Relaxed point defects in WSSe (Pnma)

Each is one defect in a periodic cell, named by the atoms that it adds and removes. Nearby atoms may have rearranged, and its site needn't be the most stable one. Unless it was free, the lattice is the bulk crystal's, which may come from another functional.

One interstitial S atom (S25Se24W24, charge -2), relaxed in r2SCAN+rVV10:
73
Lattice="0 0 11.1799 0 -9.701 5.5899 12.9726 0 0" pbc="T T T"
Se 1.654 -2.412 2.287
S 4.892 -2.443 2.279
W 9.613 -2.421 2.377
W 3.358 -4.045 3.21
W 3.408 -0.822 3.221
S 8.081 -4.036 3.295
Se 11.319 -4.036 3.325
S 8.087 -0.817 3.321
Se 11.322 -0.791 3.305
S 1.93 -7.277 5.054
Se 5.107 -7.27 5.06
S 1.855 -4.056 5.085
Se 5.075 -4.025 5.066
S 1.85 -0.81 5.059
Se 5.081 -0.808 5.09
W 9.558 -7.277 5.182
W 9.559 -4.026 5.17
W 9.611 -0.798 5.178
W 3.408 -8.887 6.014
W 3.4 -5.659 6.015
W 3.367 -2.421 6.013
Se 7.862 -8.905 6.117
S 11.057 -8.912 6.096
Se 7.858 -5.648 6.115
S 11.047 -5.642 6.103
Se 7.893 -2.406 6.114
S 11.122 -2.431 6.099
S 12.938 -7.26 6.733
Se 1.671 -8.896 7.856
S 4.912 -8.891 7.884
S 4.91 -5.656 7.881
Se 1.664 -5.649 7.862
Se 1.656 -2.432 7.878
S 4.895 -2.401 7.866
W 9.585 -8.887 7.972
W 9.575 -5.662 7.973
W 9.612 -2.429 7.966
W 3.371 -7.273 8.79
W 3.414 -4.022 8.809
W 3.362 -0.799 8.797
S 8.062 -7.277 8.913
Se 11.303 -7.27 8.89
Se 11.316 -4.057 8.894
S 8.082 -4.03 8.913
S 8.081 -0.813 8.884
Se 11.319 -0.814 8.915
S 1.855 -4.036 10.647
S 1.848 -7.272 10.652
Se 5.068 -7.272 10.669
Se 5.082 -4.036 10.678
S 1.861 -0.79 10.673
Se 5.08 -0.818 10.654
W 9.571 -7.28 10.783
W 9.609 -4.053 10.769
W 9.556 -0.829 10.761
W 3.361 -8.893 11.589
W 3.364 -5.649 11.592
W 3.368 -2.422 11.604
Se 7.895 -8.903 11.718
S 11.129 -8.878 11.699
Se 7.898 -5.654 11.716
S 11.127 -5.675 11.696
Se 7.892 -2.447 11.709
S 11.121 -2.42 11.691
S 4.891 -8.9 13.443
S 4.893 -5.642 13.446
Se 1.652 -8.881 13.46
Se 1.651 -5.663 13.459
W 9.615 -8.893 13.57
W 9.616 -5.659 13.57
W 3.405 -7.27 14.367
S 8.082 -7.276 14.478
Se 11.32 -7.275 14.533

One interstitial S atom (S25Se24W24, charge -1, atomic moments summing to 0.8 μB), relaxed in r2SCAN+rVV10:
73
Lattice="0 0 11.1799 0 -9.701 5.5899 12.9726 0 0" pbc="T T T"
Se 1.626 -2.327 2.228
S 4.861 -2.328 2.235
W 9.632 -2.52 2.433
W 3.342 -3.946 3.158
W 3.352 -0.717 3.162
S 8.112 -4.134 3.362
Se 11.35 -4.135 3.368
S 8.101 -0.922 3.377
Se 11.337 -0.89 3.36
S 1.926 -7.163 4.969
Se 5.097 -7.183 5.006
S 1.842 -3.962 5.032
Se 5.067 -3.932 5.009
S 1.822 -0.718 5.018
Se 5.053 -0.718 5.015
W 9.573 -7.394 5.227
W 9.611 -4.13 5.224
W 9.628 -0.897 5.231
W 3.379 -8.786 5.942
W 3.396 -5.557 5.958
W 3.353 -2.328 5.957
S 11.055 -9.041 6.147
Se 7.872 -9.004 6.168
S 11.084 -5.799 6.179
Se 7.899 -5.743 6.165
Se 7.922 -2.515 6.156
S 11.149 -2.521 6.157
S 12.885 -7.18 6.73
Se 1.634 -8.764 7.787
S 4.864 -8.793 7.825
S 4.905 -5.556 7.831
Se 1.691 -5.499 7.83
Se 1.65 -2.333 7.828
S 4.891 -2.298 7.805
W 9.592 -8.993 8.032
W 9.595 -5.765 8.044
W 9.631 -2.526 8.018
W 3.352 -7.158 8.742
W 3.353 -0.705 8.744
W 3.413 -3.912 8.762
S 8.092 -0.914 8.929
S 8.072 -7.377 8.97
Se 11.292 -7.38 8.986
Se 11.334 -4.153 8.953
S 8.099 -4.126 8.961
Se 11.328 -0.908 8.969
S 1.833 -7.172 10.604
Se 5.055 -7.186 10.613
S 1.849 -3.941 10.596
Se 5.078 -3.942 10.638
S 1.842 -0.7 10.612
Se 5.062 -0.723 10.608
W 9.58 -7.38 10.844
W 9.62 -4.145 10.82
W 9.565 -0.938 10.81
W 3.345 -8.802 11.534
W 3.356 -5.557 11.54
W 3.351 -2.327 11.552
S 11.135 -5.769 11.75
S 11.133 -2.518 11.741
Se 7.903 -9.004 11.767
S 11.139 -8.977 11.756
Se 7.908 -5.742 11.771
Se 7.9 -2.544 11.77
Se 1.644 -8.787 13.407
S 4.881 -8.81 13.384
Se 1.644 -5.57 13.402
S 4.885 -5.539 13.394
W 9.625 -8.99 13.619
W 9.633 -5.754 13.623
W 3.401 -7.174 14.303
S 8.095 -7.37 14.527
Se 11.332 -7.377 14.576

One interstitial Se atom (S24Se25W24, charge -2), relaxed in r2SCAN+rVV10:
73
Lattice="0 0 11.1799 0 -9.701 5.5899 12.9726 0 0" pbc="T T T"
Se 1.676 -2.414 2.293
S 4.914 -2.443 2.283
W 9.589 -2.421 2.376
W 3.381 -4.046 3.214
W 3.434 -0.824 3.229
S 8.055 -4.037 3.289
Se 11.295 -4.036 3.325
S 8.059 -0.823 3.325
Se 11.296 -0.787 3.3
S 2.001 -7.277 5.051
Se 5.147 -7.27 5.056
S 1.882 -4.066 5.093
Se 5.103 -4.016 5.064
S 1.87 -0.811 5.064
Se 5.102 -0.808 5.095
W 9.509 -7.278 5.176
W 9.525 -4.018 5.166
W 9.59 -0.797 5.177
W 3.456 -8.892 6.02
W 3.448 -5.653 6.02
W 3.388 -2.422 6.016
Se 7.825 -8.914 6.116
S 10.995 -8.923 6.092
Se 7.821 -5.641 6.114
S 10.983 -5.635 6.101
Se 7.868 -2.4 6.114
S 11.099 -2.431 6.097
Se 12.936 -7.252 6.631
Se 1.717 -8.899 7.861
S 4.95 -8.896 7.896
Se 1.714 -5.639 7.871
S 4.949 -5.65 7.893
Se 1.678 -2.43 7.884
S 4.918 -2.398 7.868
W 9.544 -8.889 7.975
W 9.533 -5.662 7.978
W 9.587 -2.43 7.963
W 3.41 -7.272 8.796
W 3.442 -4.017 8.817
W 3.386 -0.797 8.8
S 8.024 -7.279 8.918
Se 11.27 -7.271 8.882
Se 11.289 -4.062 8.889
S 8.054 -4.024 8.916
S 8.055 -0.813 8.878
Se 11.293 -0.816 8.915
S 1.874 -7.271 10.65
Se 5.093 -7.271 10.679
S 1.876 -4.033 10.652
Se 5.104 -4.033 10.686
S 1.89 -0.78 10.68
Se 5.107 -0.826 10.652
W 9.548 -7.282 10.782
W 9.587 -4.056 10.769
W 9.521 -0.839 10.757
W 3.382 -8.894 11.592
W 3.386 -5.648 11.595
W 3.39 -2.42 11.608
Se 7.875 -8.903 11.717
S 11.109 -8.878 11.7
Se 7.879 -5.657 11.715
S 11.106 -5.678 11.697
Se 7.867 -2.455 11.711
S 11.097 -2.421 11.689
S 4.918 -8.904 13.442
S 4.921 -5.636 13.445
Se 1.676 -8.878 13.464
Se 1.676 -5.666 13.463
W 9.592 -8.892 13.57
W 9.593 -5.662 13.571
W 3.443 -7.27 14.36
S 8.05 -7.277 14.467
Se 11.292 -7.276 14.545

One interstitial W atom (S24Se24W25, charge +4), loosely relaxed in r2SCAN+rVV10:
73
Lattice="0 0 11.1799 0 -9.701 5.5899 12.9726 0 0" pbc="T T T"
Se 1.489 -2.416 2.166
S 4.717 -2.399 2.176
W 9.769 -2.447 2.503
W 3.2 -4.023 3.107
W 3.186 -0.792 3.093
S 8.249 -4.084 3.405
Se 11.511 -4.023 3.434
S 8.25 -0.821 3.445
Se 11.485 -0.838 3.455
Se 4.904 -7.255 4.941
Se 4.909 -0.782 4.945
S 1.761 -7.249 4.988
S 1.692 -4.008 4.967
Se 4.936 -4.008 4.959
S 1.683 -0.796 4.961
W 9.746 -4.013 5.256
W 9.766 -0.813 5.306
W 9.811 -7.292 5.384
W 3.226 -8.906 5.893
W 3.229 -5.598 5.897
W 3.207 -2.4 5.896
W 12.659 -7.306 6.124
S 11.241 -9.085 6.25
Se 8.062 -8.924 6.234
Se 8.06 -5.667 6.239
Se 8.035 -2.42 6.224
S 11.272 -2.416 6.225
S 11.248 -5.52 6.272
Se 1.422 -8.83 7.73
Se 1.421 -5.67 7.726
S 4.7 -8.866 7.771
S 4.706 -5.639 7.772
Se 1.493 -2.391 7.757
S 4.717 -2.406 7.767
W 9.773 -8.918 8.118
W 9.765 -5.667 8.126
W 9.767 -2.442 8.087
W 3.173 -7.248 8.686
W 3.187 -4.014 8.685
W 3.201 -0.779 8.696
S 8.254 -7.294 9.037
Se 11.557 -7.288 8.965
S 8.242 -4.058 9.036
Se 11.482 -4.042 9.047
Se 11.504 -0.87 9.016
S 8.248 -0.808 8.991
Se 4.899 -7.253 10.542
Se 4.911 -4.019 10.538
Se 4.937 -0.796 10.55
S 1.671 -7.249 10.559
S 1.684 -4.01 10.552
S 1.691 -0.799 10.553
W 9.742 -0.892 10.845
W 9.797 -7.295 10.881
W 9.764 -4.075 10.896
W 3.191 -8.872 11.473
W 3.193 -5.63 11.477
W 3.207 -2.4 11.486
S 11.301 -8.905 11.824
S 11.299 -5.68 11.827
Se 8.028 -2.474 11.825
S 11.272 -2.475 11.819
Se 8.092 -8.879 11.857
Se 8.092 -5.707 11.857
Se 1.481 -8.883 13.333
S 4.718 -8.87 13.333
Se 1.482 -5.625 13.337
S 4.715 -5.639 13.337
W 9.835 -8.913 13.723
W 9.836 -5.676 13.726
W 3.188 -7.256 14.235
S 8.342 -7.294 14.667
Se 11.622 -7.292 14.746

One interstitial W atom (S24Se24W25, charge +2, atomic moments summing to 3.4 μB), loosely relaxed in r2SCAN+rVV10:
73
Lattice="0 0 11.1799 0 -9.701 5.5899 12.9726 0 0" pbc="T T T"
Se 1.55 -2.474 2.206
S 4.805 -2.445 2.227
W 9.702 -2.4 2.46
W 3.275 -4.067 3.139
W 3.251 -0.848 3.117
S 8.194 -4.023 3.393
Se 11.421 -4.012 3.391
S 8.168 -0.805 3.418
Se 11.41 -0.786 3.399
Se 4.979 -7.298 5.002
S 1.783 -7.205 4.951
S 1.763 -4.053 5.002
Se 4.999 -4.055 4.996
S 1.754 -0.837 4.999
Se 4.978 -0.823 4.974
W 9.648 -7.215 5.243
W 9.708 -4.021 5.258
W 9.71 -0.794 5.263
W 0.332 -8.948 5.581
W 3.259 -8.915 5.905
W 3.284 -2.444 5.924
W 3.293 -5.648 5.958
Se 7.969 -8.869 6.207
S 11.063 -8.865 6.223
Se 7.972 -5.612 6.196
S 11.213 -5.645 6.181
Se 8.009 -2.405 6.203
S 11.235 -2.407 6.188
Se 1.452 -8.912 7.847
S 4.744 -8.911 7.777
S 4.8 -5.678 7.811
Se 1.547 -5.646 7.797
S 4.809 -2.453 7.783
Se 1.569 -2.445 7.778
W 9.707 -5.643 8.047
W 9.664 -8.869 8.118
W 9.73 -2.4 8.057
W 3.25 -7.271 8.708
W 3.276 -4.054 8.729
W 3.3 -0.826 8.685
Se 11.412 -7.254 8.991
S 8.167 -7.23 9.005
S 8.202 -4.011 8.976
Se 11.426 -4.029 8.984
S 8.181 -0.79 8.96
Se 11.442 -0.749 9.021
S 1.806 -0.939 10.533
S 1.752 -7.287 10.591
Se 4.979 -7.3 10.563
S 1.767 -4.074 10.594
Se 5.004 -4.071 10.587
Se 4.985 -0.826 10.59
W 9.707 -4.022 10.847
W 9.649 -0.822 10.837
W 9.708 -7.248 10.852
W 3.274 -8.91 11.504
W 3.285 -5.681 11.515
W 3.303 -2.48 11.553
Se 8.004 -8.871 11.78
S 11.226 -8.869 11.78
Se 8.003 -5.636 11.785
S 11.231 -5.632 11.781
Se 7.971 -2.427 11.785
S 11.21 -2.395 11.775
Se 1.565 -8.911 13.369
S 4.814 -8.909 13.356
Se 1.567 -5.677 13.369
S 4.806 -5.674 13.377
W 9.711 -8.868 13.647
W 9.715 -5.635 13.644
W 3.293 -7.294 14.282
S 8.173 -7.248 14.548
Se 11.426 -7.266 14.594

One interstitial W atom (S24Se24W25, charge +3, atomic moments summing to 0.9 μB), loosely relaxed in r2SCAN+rVV10:
73
Lattice="0 0 11.1799 0 -9.701 5.5899 12.9726 0 0" pbc="T T T"
Se 1.515 -2.415 2.176
S 4.743 -2.401 2.186
W 9.742 -2.44 2.492
W 3.227 -4.024 3.114
W 3.214 -0.792 3.103
S 8.221 -4.07 3.4
Se 11.478 -4.03 3.413
S 8.225 -0.814 3.431
Se 11.456 -0.835 3.448
S 1.781 -7.25 4.983
Se 4.933 -7.257 4.955
S 1.72 -4.014 4.975
Se 4.958 -4.013 4.97
S 1.712 -0.797 4.972
Se 4.935 -0.787 4.957
W 9.725 -4.015 5.241
W 9.735 -0.809 5.3
W 9.8 -7.291 5.356
W 3.248 -8.9 5.908
W 3.253 -5.606 5.909
W 3.235 -2.404 5.906
W 12.697 -7.304 6.146
S 11.224 -9.061 6.233
Se 8.054 -8.918 6.219
Se 8.052 -5.67 6.225
Se 8.013 -2.426 6.213
S 11.245 -2.416 6.213
S 11.239 -5.53 6.258
Se 1.45 -5.67 7.743
S 4.729 -8.868 7.782
Se 1.449 -8.837 7.75
S 4.734 -5.641 7.782
Se 1.519 -2.395 7.767
S 4.742 -2.409 7.778
W 9.754 -8.912 8.11
W 9.748 -5.669 8.117
W 9.74 -2.446 8.076
W 3.201 -7.251 8.698
W 3.214 -4.018 8.695
W 3.228 -0.781 8.704
S 8.227 -7.293 9.025
Se 11.506 -7.286 9.012
S 8.217 -4.063 9.021
Se 11.454 -4.042 9.041
Se 11.474 -0.86 8.998
S 8.218 -0.816 8.986
Se 4.936 -4.019 10.55
S 1.703 -7.253 10.573
Se 4.928 -7.254 10.553
S 1.711 -4.013 10.563
S 1.718 -0.796 10.563
Se 4.958 -0.794 10.563
W 9.721 -0.887 10.829
W 9.752 -7.295 10.882
W 9.731 -4.073 10.889
W 3.224 -8.876 11.486
W 3.224 -5.632 11.489
W 3.233 -2.401 11.497
Se 8.05 -8.888 11.847
S 11.271 -8.903 11.817
Se 8.048 -5.697 11.846
S 11.268 -5.678 11.817
Se 8.008 -2.463 11.812
S 11.246 -2.471 11.807
Se 1.511 -8.884 13.343
S 4.747 -8.873 13.346
Se 1.51 -5.628 13.346
S 4.744 -5.638 13.349
W 9.791 -8.908 13.706
W 9.788 -5.676 13.707
W 3.218 -7.257 14.249
S 8.304 -7.292 14.66
Se 11.582 -7.291 14.677

W in place of one S atom (S23Se24W25, charge -2), relaxed in r2SCAN+rVV10:
72
Lattice="0 0 11.1799 0 -9.701 5.5899 12.9726 0 0" pbc="T T T"
Se 1.418 -2.563 2.159
S 4.796 -2.536 2.214
W 9.741 -2.411 2.401
W 3.248 -4.099 3.143
W 3.182 -1.072 3.156
S 8.215 -4.033 3.329
Se 11.443 -4.042 3.336
S 8.204 -0.797 3.323
Se 11.466 -0.802 3.332
Se 4.974 -4.055 5.005
S 1.747 -4.023 5.021
Se 5.09 -0.819 5.011
S 1.796 -7.309 5.074
Se 5.005 -7.275 5.128
S 1.775 -0.786 5.08
W 9.717 -7.278 5.203
W 9.725 -4.042 5.196
W 9.727 -0.804 5.18
W 3.286 -2.416 5.948
W 3.259 -5.618 5.98
W 3.339 -8.892 6.077
S 11.254 -8.888 6.128
Se 8.008 -5.656 6.131
S 11.242 -5.661 6.122
Se 8.019 -2.422 6.124
S 11.244 -2.423 6.123
Se 8.003 -8.892 6.154
Se 1.423 -5.523 7.737
S 4.793 -5.554 7.802
Se 1.573 -2.365 7.819
S 4.806 -2.409 7.829
Se 1.598 -8.901 7.899
W 9.747 -8.891 7.999
W 9.736 -5.668 7.99
W 9.731 -2.416 7.991
W 4.635 -8.891 8.538
W 3.185 -7.025 8.726
W 3.244 -3.994 8.741
W 3.311 -0.794 8.784
S 8.206 -7.286 8.916
Se 11.463 -7.271 8.926
S 8.217 -4.041 8.921
Se 11.44 -4.036 8.922
S 8.206 -0.802 8.924
Se 11.44 -0.801 8.928
Se 5.097 -7.265 10.596
S 1.741 -4.061 10.611
Se 4.968 -4.035 10.601
S 1.778 -7.306 10.655
S 1.797 -0.775 10.662
Se 4.998 -0.813 10.724
W 9.727 -7.274 10.776
W 9.728 -4.041 10.788
W 9.72 -0.801 10.792
W 3.278 -5.672 11.534
W 3.378 -8.894 11.58
W 3.253 -2.466 11.571
Se 8.011 -8.89 11.706
S 11.244 -8.889 11.718
Se 8.018 -5.656 11.716
S 11.25 -5.656 11.715
Se 8.012 -2.424 11.723
S 11.247 -2.417 11.711
Se 1.623 -8.897 13.417
Se 1.571 -5.732 13.405
S 4.807 -5.686 13.408
S 4.855 -8.894 13.472
W 9.726 -8.891 13.584
W 9.732 -5.656 13.578
W 3.308 -7.292 14.376
S 8.206 -7.272 14.51
Se 11.437 -7.275 14.519

W in place of one S atom (S23Se24W25, charge +1, atomic moments summing to 0.9 μB), relaxed in r2SCAN+rVV10:
72
Lattice="0 0 11.1799 0 -9.701 5.5899 12.9726 0 0" pbc="T T T"
Se 1.583 -2.423 2.24
S 4.808 -2.423 2.216
W 9.684 -2.437 2.431
W 3.316 -0.729 3.069
W 3.293 -4.04 3.172
Se 11.394 -4.055 3.364
S 8.163 -4.05 3.362
S 8.17 -0.816 3.365
Se 11.402 -0.826 3.372
S 1.704 -7.186 5.017
S 1.773 -3.987 5.022
Se 5.012 -4.023 5.027
S 1.822 -0.775 4.998
Se 5.025 -0.766 4.966
Se 4.994 -7.265 5.135
W 9.652 -7.28 5.234
W 9.675 -4.05 5.227
W 9.679 -0.818 5.231
W 3.319 -2.396 5.943
W 3.132 -8.881 5.952
W 3.273 -5.608 5.974
Se 7.941 -8.902 6.226
S 11.171 -8.903 6.155
Se 7.962 -5.654 6.166
S 11.191 -5.675 6.152
Se 7.969 -2.432 6.161
S 11.198 -2.435 6.162
W 5.169 -8.867 7.376
Se 1.483 -8.888 7.824
S 4.808 -5.656 7.809
Se 1.579 -5.644 7.825
Se 1.598 -2.399 7.808
S 4.809 -2.394 7.84
W 9.7 -8.903 8.043
W 9.684 -5.67 8.021
W 9.68 -2.436 8.023
W 3.303 -7.34 8.663
W 3.291 -4.031 8.757
W 3.285 -0.783 8.786
S 8.149 -0.822 8.95
S 8.17 -7.288 8.956
Se 11.403 -7.278 8.963
S 8.164 -4.054 8.951
Se 11.395 -4.05 8.953
Se 11.379 -0.816 8.969
S 1.814 -7.297 10.594
Se 5.02 -7.304 10.555
S 1.771 -4.081 10.609
Se 5.006 -4.05 10.612
S 1.709 -0.882 10.606
Se 4.991 -0.805 10.741
W 9.679 -7.287 10.821
W 9.677 -4.056 10.816
W 9.651 -0.827 10.824
W 3.313 -5.672 11.534
W 3.327 -8.885 11.556
W 3.268 -2.465 11.563
S 11.191 -2.429 11.743
Se 7.969 -8.903 11.752
S 11.196 -8.902 11.759
Se 7.97 -5.672 11.75
S 11.198 -5.668 11.752
Se 7.962 -2.453 11.755
Se 1.586 -8.888 13.41
S 4.819 -8.882 13.448
Se 1.594 -5.666 13.401
S 4.807 -5.679 13.427
W 9.672 -8.903 13.62
W 9.679 -5.67 13.614
W 3.277 -7.283 14.375
S 8.15 -7.282 14.54
Se 11.38 -7.287 14.558

W in place of one S atom (S23Se24W25, charge -1, atomic moments summing to 2.5 μB), loosely relaxed in r2SCAN+rVV10:
72
Lattice="0 0 11.1799 0 -9.701 5.5899 12.9726 0 0" pbc="T T T"
Se 1.471 -2.485 2.227
S 4.752 -2.454 2.256
W 9.755 -2.431 2.372
W 3.238 -4.054 3.195
W 3.195 -0.906 3.204
Se 11.46 -4.05 3.312
S 8.229 -4.044 3.304
S 8.237 -0.807 3.3
Se 11.469 -0.815 3.31
Se 5.004 -0.786 5.024
S 1.749 -7.28 5.085
Se 4.975 -7.283 5.132
S 1.729 -4.021 5.065
Se 4.958 -4.036 5.056
S 1.727 -0.796 5.1
W 9.74 -7.28 5.172
W 9.74 -4.045 5.171
W 9.745 -0.811 5.171
W 3.247 -5.633 6
W 3.259 -2.408 5.998
W 3.285 -8.886 6.059
Se 8.028 -8.896 6.114
S 11.268 -8.895 6.096
Se 8.03 -5.661 6.104
S 11.262 -5.661 6.095
Se 8.032 -2.426 6.103
S 11.264 -2.429 6.102
Se 1.472 -5.593 7.814
S 4.754 -5.624 7.848
Se 1.554 -8.89 7.884
Se 1.548 -2.392 7.864
S 4.78 -2.413 7.869
W 9.764 -8.896 7.964
W 9.754 -5.661 7.962
W 9.749 -2.426 7.966
W 4.978 -8.899 8.277
W 3.196 -7.172 8.788
W 3.234 -4.023 8.782
W 3.271 -0.793 8.809
S 8.238 -7.282 8.891
Se 11.47 -7.275 8.9
S 8.23 -4.045 8.894
Se 11.46 -4.04 8.899
S 8.226 -0.811 8.897
Se 11.462 -0.811 8.9
Se 5.005 -7.285 10.605
Se 4.952 -4.038 10.647
S 1.728 -7.28 10.681
S 1.731 -4.056 10.653
S 1.748 -0.792 10.675
Se 4.973 -0.792 10.723
W 9.747 -7.281 10.761
W 9.742 -4.046 10.76
W 9.741 -0.813 10.762
W 3.283 -8.883 11.63
W 3.258 -5.669 11.587
W 3.243 -2.438 11.588
Se 8.033 -8.895 11.694
S 11.267 -8.896 11.695
Se 8.034 -5.664 11.693
S 11.267 -5.661 11.693
Se 8.031 -2.432 11.694
S 11.264 -2.428 11.686
Se 1.559 -8.891 13.473
S 4.81 -8.89 13.485
Se 1.549 -5.686 13.455
S 4.78 -5.668 13.457
W 9.748 -8.896 13.558
W 9.749 -5.664 13.556
W 3.269 -7.284 14.398
S 8.226 -7.278 14.487
Se 11.462 -7.281 14.491

W in place of one S atom (S23Se24W25, charge -3, atomic moments summing to 0.8 μB), loosely relaxed in r2SCAN+rVV10:
72
Lattice="0 0 11.1799 0 -9.701 5.5899 12.9726 0 0" pbc="T T T"
Se 1.415 -2.565 2.161
S 4.806 -2.539 2.216
W 9.736 -2.398 2.399
W 3.248 -4.098 3.134
W 3.187 -1.083 3.153
S 8.214 -4.034 3.323
Se 11.44 -4.04 3.327
S 8.185 -0.791 3.311
Se 11.476 -0.8 3.32
S 1.755 -4.016 5.024
Se 4.967 -4.047 5.006
Se 5.068 -0.81 5.015
S 1.805 -7.307 5.084
Se 5.009 -7.274 5.133
S 1.781 -0.78 5.084
W 9.717 -7.285 5.196
W 9.725 -4.039 5.188
W 9.726 -0.805 5.157
W 3.263 -5.615 5.992
W 3.286 -2.402 5.966
W 3.352 -8.893 6.082
S 11.255 -8.892 6.125
Se 8.007 -5.658 6.118
S 11.24 -5.662 6.11
Se 8.016 -2.42 6.115
S 11.242 -2.42 6.115
Se 7.981 -8.895 6.152
Se 1.42 -5.519 7.74
S 4.808 -5.545 7.802
Se 1.57 -2.363 7.83
S 4.811 -2.406 7.838
Se 1.624 -8.898 7.911
W 9.741 -8.898 7.995
W 9.734 -5.676 7.978
W 9.729 -2.408 7.985
W 4.663 -8.897 8.528
W 3.196 -7.01 8.72
W 3.247 -3.995 8.732
W 3.312 -0.791 8.791
S 8.202 -7.29 8.909
Se 11.461 -7.277 8.92
S 8.22 -4.044 8.915
Se 11.432 -4.039 8.916
S 8.201 -0.799 8.919
Se 11.439 -0.799 8.926
Se 5.075 -7.274 10.596
S 1.751 -4.067 10.616
Se 4.962 -4.039 10.606
S 1.789 -7.309 10.654
S 1.802 -0.775 10.673
Se 5.005 -0.814 10.729
W 9.726 -7.278 10.77
W 9.725 -4.048 10.788
W 9.714 -0.796 10.789
W 3.368 -8.891 11.634
W 3.281 -5.685 11.557
W 3.255 -2.464 11.584
Se 8.005 -8.895 11.702
S 11.244 -8.893 11.71
Se 8.008 -5.663 11.708
S 11.251 -5.66 11.707
Se 8.003 -2.424 11.718
S 11.241 -2.417 11.705
Se 1.611 -8.897 13.446
Se 1.562 -5.733 13.414
S 4.818 -5.684 13.418
S 4.872 -8.893 13.499
W 9.727 -8.891 13.583
W 9.729 -5.66 13.564
W 3.311 -7.291 14.378
S 8.203 -7.276 14.503
Se 11.439 -7.273 14.512

W in place of one Se atom (S24Se23W25, charge -2, atomic moments summing to 1.6 μB), relaxed in r2SCAN+rVV10:
72
Lattice="0 0 11.1799 0 -9.701 5.5899 12.9726 0 0" pbc="T T T"
Se 1.425 -2.385 2.295
S 4.711 -2.436 2.251
W 9.769 -2.409 2.384
W 3.195 -4.004 3.207
S 8.242 -4.028 3.311
Se 11.47 -4.035 3.319
S 8.233 -0.8 3.31
Se 11.489 -0.776 3.305
W 3.283 -0.891 3.435
S 1.678 -7.176 5.02
Se 5.077 -7.108 4.988
S 1.708 -4.007 5.101
Se 4.923 -3.994 5.065
W 9.749 -7.273 5.183
W 9.753 -4.032 5.177
S 1.669 -0.808 5.172
Se 5.048 -0.79 5.241
W 9.748 -0.797 5.172
W 3.314 -8.699 5.813
W 3.238 -5.64 5.962
Se 8.03 -8.887 6.111
S 11.289 -8.883 6.123
S 11.275 -5.652 6.103
Se 8.042 -5.648 6.112
W 3.223 -2.393 6.066
Se 8.043 -2.416 6.114
S 11.273 -2.413 6.105
W 1.747 -9.479 7.504
S 4.693 -8.961 7.833
Se 1.489 -5.761 7.82
S 4.691 -5.708 7.876
Se 1.482 -2.428 7.901
S 4.708 -2.434 7.934
W 9.754 -8.884 7.969
W 9.763 -5.658 7.969
W 9.761 -2.418 7.974
W 3.159 -7.377 8.751
W 3.175 -4.074 8.802
W 3.191 -0.796 8.842
S 8.234 -7.267 8.902
Se 11.481 -7.28 8.897
S 8.24 -4.038 8.901
Se 11.47 -4.038 8.903
S 8.242 -0.798 8.907
Se 11.47 -0.798 8.906
S 1.676 -7.347 10.619
Se 4.894 -7.294 10.624
S 1.641 -4.09 10.639
Se 4.883 -4.052 10.654
Se 4.908 -0.834 10.675
S 1.661 -0.746 10.734
W 9.755 -7.273 10.763
W 9.755 -4.036 10.766
W 9.758 -0.794 10.775
W 3.224 -8.912 11.624
W 3.184 -5.669 11.568
W 3.146 -2.468 11.579
Se 8.042 -8.881 11.702
S 11.277 -8.886 11.697
Se 8.041 -5.653 11.696
S 11.274 -5.653 11.694
Se 8.048 -2.416 11.703
S 11.283 -2.415 11.697
Se 1.49 -5.636 13.439
S 4.717 -5.602 13.419
Se 1.516 -8.855 13.478
S 4.724 -8.881 13.493
W 9.762 -8.883 13.562
W 9.759 -5.65 13.559
W 3.23 -7.203 14.385
S 8.24 -7.266 14.492
Se 11.468 -7.266 14.498

W in place of one Se atom (S24Se23W25, charge -4), relaxed in r2SCAN+rVV10:
72
Lattice="0 0 11.1799 0 -9.701 5.5899 12.9726 0 0" pbc="T T T"
Se 1.375 -2.414 2.244
S 4.564 -2.355 2.301
W 9.864 -2.425 2.321
W 3.12 -4.026 3.222
W 2.957 -0.733 3.193
Se 11.541 -4.052 3.292
S 8.322 -4.02 3.283
Se 11.847 -0.858 3.337
S 8.459 -0.735 3.252
Se 4.77 -0.779 5.033
Se 4.761 -7.305 5.137
S 1.546 -7.239 5.112
S 1.592 -4.002 5.07
Se 4.835 -4.036 5.086
W 9.838 -4.044 5.146
S 1.559 -0.782 5.115
W 9.887 -7.257 5.229
W 9.861 -0.74 5.172
W 3.092 -5.627 6.009
W 3.125 -2.413 6.014
W 2.952 -8.89 6.093
S 11.653 -8.907 6.066
Se 8.131 -5.665 6.086
S 11.401 -5.629 6.09
Se 8.135 -2.401 6.066
S 11.339 -2.417 6.088
Se 8.253 -8.899 6.178
W 0.347 -8.897 7.807
Se 1.373 -5.666 7.846
S 4.493 -8.89 7.878
W 10.101 -8.894 7.946
S 4.569 -5.718 7.889
W 9.862 -5.676 7.913
Se 1.423 -2.431 7.88
S 4.634 -2.417 7.886
W 9.822 -2.434 7.952
S 8.458 -7.361 8.843
W 2.968 -7.336 8.779
W 3.127 -4.047 8.812
W 3.111 -0.801 8.826
Se 11.87 -7.238 8.939
S 8.323 -4.074 8.873
Se 11.538 -4.046 8.876
S 8.354 -0.799 8.931
Se 11.542 -0.828 8.884
Se 4.773 -7.292 10.62
S 1.567 -7.287 10.7
S 1.596 -4.07 10.658
W 9.839 -4.058 10.736
Se 4.843 -4.04 10.676
S 1.547 -0.838 10.696
Se 4.765 -0.765 10.721
W 9.861 -7.349 10.764
W 9.891 -0.842 10.81
W 3.093 -8.884 11.628
W 3.131 -5.656 11.602
W 3.098 -2.443 11.591
Se 8.121 -8.894 11.693
S 11.422 -8.895 11.701
Se 8.129 -5.692 11.656
S 11.343 -5.677 11.681
S 11.402 -2.472 11.674
Se 8.139 -2.431 11.672
Se 1.402 -8.884 13.506
S 4.627 -8.886 13.478
W 9.859 -8.899 13.537
S 4.634 -5.656 13.477
W 9.824 -5.659 13.54
Se 1.422 -5.649 13.464
W 3.111 -7.268 14.419
S 8.359 -7.291 14.525
Se 11.537 -7.268 14.483
